Relaxed surfaces of PbSn3Zn4O12 (P1)

Miller indices refer to the conventional cell with roughly a = 11.2 Å, b = 5.6 Å, c = 5.6 Å, alpha = 56.5°, beta = 56.5°, gamma = 56.5°. A slab's termination, or an adsorbate's site, needn't be the most stable one. Unless it was free, the lattice is the bulk crystal's, which may come from another functional.

A (01-1) slab (48 O, 4 Pb, 12 Sn and 16 Zn atoms), relaxed in r2SCAN+rVV10 with the first 30 atoms held:
80
Lattice="9.1832 0 0 3.0548 9.3665 0 0 0 24.4753" pbc="T T F"
O 7.747 5.692 10.171
O 10.53 5.677 10.207
Pb 9.176 0.092 10.939
Sn 3.087 2.363 10.927
Zn 9.168 3.996 10.949
Sn 6.119 4.716 10.927
Zn 3.083 6.389 10.913
Sn 9.143 7.071 10.94
Zn 6.123 8.683 10.916
Zn 6.085 1.67 10.953
O 4.717 3.334 11.68
O 10.786 7.977 11.741
O 7.474 3.325 11.775
O 4.466 7.99 11.776
O 1.556 3.257 11.95
O 7.689 8.054 11.967
O 3.123 1.001 12.527
O 9.112 5.674 12.508
O 5.966 5.679 12.72
O 6.218 1.011 12.82
O 3.267 5.662 12.766
O 9.001 0.996 12.856
Sn 4.59 0.036 13.575
Zn 1.554 1.709 13.562
Sn 7.614 2.39 13.589
Zn 4.593 4.003 13.564
Pb 10.702 4.778 13.587
Zn 7.611 6.356 13.602
Sn 4.612 7.05 13.576
Zn 10.694 8.682 13.598
O 9.32 5.637 7.142
O 3.266 0.914 7.212
O 3.419 5.539 7.484
O 6.041 5.703 7.508
O 6.329 0.887 7.566
O 9.009 0.958 7.556
Zn 1.64 1.15 8.083
Zn 4.651 4.119 8.242
Zn 7.791 5.963 8.181
Sn 4.616 0.111 8.346
Pb 1.572 4.784 8.276
Zn 10.725 8.787 8.252
Sn 7.696 2.228 8.369
Sn 4.717 6.909 8.353
O 9.002 7.989 9.036
O 6.205 8.102 9.025
O 2.976 3.307 9.07
O 9.186 3.367 9.067
O 6.185 3.343 9.215
O 3.121 7.932 9.151
O 7.566 0.946 9.953
O 4.645 5.675 9.982
O 1.723 0.983 10.111
O 4.449 1.001 10.147
O 6.252 8 14.318
O 2.949 3.329 14.355
O 9.268 3.282 14.38
O 9.02 8.017 14.356
O 6.157 3.383 14.508
O 3.075 7.931 14.534
O 7.629 1.012 15.274
O 4.653 5.698 15.298
O 1.8 0.95 15.379
O 4.488 1.013 15.418
O 7.698 5.789 15.498
O 10.473 5.606 15.645
Sn 3.105 2.419 16.146
Sn 6.184 4.611 16.134
Pb 0.087 0.013 16.231
Zn 3.053 6.527 16.232
Sn 9.154 7.169 16.194
Zn 6.133 1.829 16.273
Zn 6.203 8.28 16.328
Zn 9.307 3.667 16.379
O 4.801 3.248 16.915
O 7.497 3.388 16.987
O 10.88 7.889 16.973
O 4.452 7.973 17.043
O 1.659 3.041 17.275
O 7.797 8.026 17.271

A (01-1) slab (72 O, 6 Pb, 18 Sn and 24 Zn atoms), relaxed in r2SCAN+rVV10 with the first 44 atoms held:
120
Lattice="9.1832 0 0 3.0548 9.3665 0 0 0 29.7731" pbc="T T F"
O 1.556 3.257 11.95
O 7.689 8.054 11.967
O 3.123 1.001 12.527
O 9.112 5.674 12.508
O 5.966 5.679 12.72
O 6.218 1.011 12.82
O 3.267 5.662 12.766
O 9.001 0.996 12.856
Sn 4.59 0.036 13.575
Zn 1.554 1.709 13.562
Sn 7.614 2.39 13.589
Zn 4.593 4.003 13.564
Pb 10.702 4.778 13.587
Zn 7.611 6.356 13.602
Sn 4.612 7.05 13.576
Zn 10.694 8.682 13.598
O 6.243 8.02 14.329
O 2.937 3.309 14.425
O 9.257 3.297 14.39
O 9 8.011 14.424
O 6.16 3.374 14.616
O 3.081 7.944 14.598
O 7.583 0.994 15.157
O 4.648 5.687 15.176
O 1.737 0.981 15.415
O 4.437 0.998 15.369
O 7.743 5.697 15.469
O 10.527 5.682 15.505
Pb 9.173 0.098 16.236
Sn 3.083 2.369 16.225
Zn 9.165 4.001 16.247
Sn 6.116 4.722 16.224
Zn 3.079 6.395 16.211
Sn 9.14 7.076 16.237
Zn 6.119 8.689 16.213
Zn 6.082 1.675 16.251
O 4.713 3.339 16.978
O 10.783 7.983 17.039
O 7.471 3.331 17.073
O 4.463 7.995 17.074
O 1.552 3.263 17.247
O 7.685 8.06 17.265
O 3.119 1.007 17.825
O 9.108 5.68 17.806
O 9.276 5.631 7.113
O 3.232 0.881 7.193
O 3.389 5.591 7.496
O 5.991 5.717 7.512
O 6.302 0.918 7.584
O 8.971 0.965 7.56
Zn 1.606 1.126 8.052
Zn 4.646 4.16 8.24
Pb 10.733 4.812 8.245
Zn 7.751 5.927 8.152
Sn 4.595 0.124 8.345
Zn 10.714 8.815 8.258
Sn 7.677 2.232 8.414
Sn 4.699 6.928 8.407
O 2.963 3.331 9.022
O 8.995 8.002 9.008
O 9.181 3.387 9.06
O 6.199 8.112 9.059
O 6.179 3.377 9.215
O 3.105 7.96 9.166
O 7.554 0.963 10.002
O 4.622 5.676 10.017
O 1.704 1.004 10.087
O 4.43 1.025 10.137
O 7.725 5.703 10.152
O 10.507 5.689 10.197
Sn 3.045 2.397 10.859
Zn 9.18 4.028 10.931
Sn 6.135 4.706 10.938
Sn 9.115 7.081 10.877
Zn 6.122 8.721 10.948
Pb 9.196 0.073 10.953
Zn 6.04 1.7 11.014
Zn 3.009 6.374 10.95
O 4.71 3.328 11.658
O 10.784 7.957 11.714
O 7.474 3.326 11.765
O 4.46 7.987 11.771
O 5.932 5.69 18.026
O 6.215 1.011 18.148
O 3.236 5.675 18.107
O 8.973 0.987 18.168
Zn 1.535 1.741 18.825
Zn 4.533 4.044 18.788
Sn 4.56 0.065 18.93
Sn 7.62 2.392 18.881
Zn 7.594 6.402 18.879
Sn 4.599 7.071 18.883
Zn 10.682 8.707 18.862
Pb 10.644 4.822 18.98
O 6.238 8.017 19.636
O 9.247 3.296 19.704
O 2.924 3.365 19.663
O 9.012 8.042 19.668
O 6.12 3.399 19.764
O 3.056 7.959 19.836
O 1.785 0.976 20.636
O 7.613 1.061 20.588
O 4.638 5.765 20.62
O 4.469 1.021 20.763
O 7.698 5.796 20.765
O 10.466 5.627 21.01
Sn 3.073 2.439 21.443
Sn 6.156 4.635 21.382
Pb 0.072 0.061 21.513
Sn 9.134 7.191 21.505
Zn 6.11 1.873 21.582
Zn 3.044 6.586 21.563
Zn 9.255 3.642 21.722
Zn 6.174 8.273 21.657
O 4.758 3.294 22.194
O 7.44 3.415 22.291
O 10.853 7.942 22.27
O 4.42 8.034 22.369
O 1.606 2.992 22.588
O 7.758 7.992 22.599
